Relaxed crystal structures

GdTa3O9 (P21/m), relaxed in r2SCAN:
{"group": "P2_1/m", "cell": {"a": 5.313, "b": 7.485, "c": 8.223, "beta": 92.44}, "sites": [["Gd", "2e", 0.0338, 0.25, 0.4349], ["Ta", "2a", 0, 0, 0], ["Ta", "4f", 0.4729, 0.0074, 0.6984], ["O", "2e", 0.0947, 0.25, 0.9807], ["O", "2e", 0.3422, 0.25, 0.657], ["O", "2e", 0.4295, 0.25, 0.3122], ["O", "4f", 0.1506, 0.5613, 0.7855], ["O", "4f", 0.2616, 0.5409, 0.467], ["O", "4f", 0.3226, 0.5536, 0.1204]]}

FeTiTaO6 (P42nm), relaxed in r2SCAN:
{"group": "P4_2nm", "cell": {"a": 4.653, "c": 9.027}, "sites": [["Fe", "2a", 0, 0, 0], ["Ti", "2a", 0, 0, 0.3319], ["Ta", "2a", 0, 0, 0.666], ["O", "4c", 0.1933, 0.1933, 0.4971], ["O", "4c", 0.1971, 0.1971, 0.1691], ["O", "4c", 0.2007, 0.2007, 0.8284]]}

GdTaO4 (P2/c), relaxed in r2SCAN:
{"group": "P2/c", "cell": {"a": 5.167, "b": 5.515, "c": 5.356, "beta": 96.67}, "sites": [["Gd", "2e", 0, 0.2342, 0.25], ["Ta", "2f", 0.5, 0.6913, 0.25], ["O", "4g", 0.2535, 0.0877, 0.604], ["O", "4g", 0.2713, 0.437, 0.9921]]}

Zn2MnTa2O8 (C2/c), relaxed in r2SCAN:
{"group": "C2/c", "cell": {"a": 19.295, "b": 5.904, "c": 5.236, "beta": 90.19}, "sites": [["Zn", "8f", 0.22, 0.1525, 0.2344], ["Mn", "4e", 0, 0.1517, 0.25], ["Ta", "8f", 0.1168, 0.341, 0.735], ["O", "8f", 0.0605, 0.1252, 0.5923], ["O", "8f", 0.0712, 0.3891, 0.0676], ["O", "8f", 0.1802, 0.3966, 0.4358], ["O", "8f", 0.1939, 0.1466, 0.8649]]}

Sr2FeTaO6 (P21/c), relaxed in r2SCAN:
{"group": "P2_1/c", "cell": {"a": 5.632, "b": 5.61, "c": 9.718, "beta": 125.41}, "sites": [["Sr", "4e", 0.2473, 0.0085, 0.7497], ["Fe", "2a", 0, 0, 0], ["Ta", "2d", 0.5, 0, 0.5], ["O", "4e", 0.2146, 0.2349, 0.4749], ["O", "4e", 0.2405, 0.7389, 0.4748], ["O", "4e", 0.3007, 0.0032, 0.2522]]}

SrLaMnTaO6 (Pc), relaxed in r2SCAN:
{"group": "Pc", "cell": {"a": 5.675, "b": 5.778, "c": 9.848, "beta": 125.15}, "sites": [["Sr", "2a", 0, 0.2147, 0], ["La", "2a", 0.4802, 0.2967, 0.4974], ["Mn", "2a", 0.2416, 0.2454, 0.7497], ["Ta", "2a", 0.7428, 0.2464, 0.2503], ["O", "2a", 0.075, 0.0549, 0.2973], ["O", "2a", 0.4313, 0.4519, 0.2136], ["O", "2a", 0.5088, 0.0384, 0.7032], ["O", "2a", 0.5782, 0.2781, 0.0117], ["O", "2a", 0.8892, 0.2261, 0.4903], ["O", "2a", 0.9941, 0.4799, 0.7966]]}

Ca2MnTaO6 (P21/m), relaxed in r2SCAN:
{"group": "P2_1/m", "cell": {"a": 5.451, "b": 7.619, "c": 5.673, "beta": 94.12}, "sites": [["Ca", "2e", 0.0059, 0.25, 0.4316], ["Ca", "2e", 0.4816, 0.25, 0.953], ["Mn", "2a", 0, 0, 0], ["Ta", "2d", 0.5, 0, 0.5], ["O", "2e", 0.5973, 0.25, 0.5282], ["O", "2e", 0.9095, 0.25, 0.0226], ["O", "4f", 0.219, 0.0474, 0.6861], ["O", "4f", 0.2949, 0.0476, 0.2023]]}

Mn4Ta2O9 (P-3c1), relaxed in r2SCAN:
{"group": "P-3c1", "cell": {"a": 5.293, "c": 14.331}, "sites": [["Mn", "4d", "1/3", "2/3", 0.0178], ["Mn", "4d", "1/3", "2/3", 0.3033], ["Ta", "4c", 0, 0, 0.1429], ["O", "6f", 0.2788, 0, 0.25], ["O", "12g", 0.0259, 0.3367, 0.9143]]}

TaVO4 (I41md), relaxed in r2SCAN:
{"group": "I4_1md", "cell": {"a": 6.613, "c": 6.058}, "sites": [["Ta", "4a", 0, 0, 0], ["V", "4a", 0, 0, 0.4877], ["O", "8b", 0, 0.298, 0.4818], ["O", "8b", 0, 0.3019, 0.9938]]}

CrTa2O6 (P42/mnm), relaxed in r2SCAN:
{"group": "P4_2/mnm", "cell": {"a": 4.711, "c": 9.044}, "sites": [["Cr", "2a", 0, 0, 0], ["Ta", "4e", 0, 0, 0.3376], ["O", "4f", 0.2964, 0.2964, 0], ["O", "8j", 0.3003, 0.3003, 0.3331]]}

KNaGdTaO5 (P4/nmm), relaxed in r2SCAN:
{"group": "P4/nmm", "origin": 2, "cell": {"a": 5.666, "c": 8.215}, "sites": [["K", "2a", 0.75, 0.25, 0], ["Na", "2c", 0.25, 0.25, 0.2413], ["Gd", "2b", 0.75, 0.25, 0.5], ["Ta", "2c", 0.25, 0.25, 0.7394], ["O", "2c", 0.25, 0.25, 0.9641], ["O", "8j", 0.018, 0.018, 0.6677]]}

Ca2MnTaO6 (P-1), relaxed in r2SCAN:
{"group": "P-1", "cell": {"a": 5.492, "b": 5.642, "c": 7.564, "alpha": 89.62, "beta": 89.78, "gamma": 85.81}, "sites": [["Ca", "2i", 0, 0.55, 0.2486], ["Ca", "2i", 0.4836, 0.0509, 0.2501], ["Mn", "1a", 0, 0, 0], ["Mn", "1h", 0.5, 0.5, 0.5], ["Ta", "1b", 0, 0, 0.5], ["Ta", "1e", 0.5, 0.5, 0], ["O", "2i", 0.0885, 0.0274, 0.7545], ["O", "2i", 0.1836, 0.279, 0.4505], ["O", "2i", 0.2173, 0.3144, 0.0434], ["O", "2i", 0.2945, 0.8012, 0.0444], ["O", "2i", 0.3034, 0.7927, 0.4544], ["O", "2i", 0.4146, 0.5287, 0.745]]}
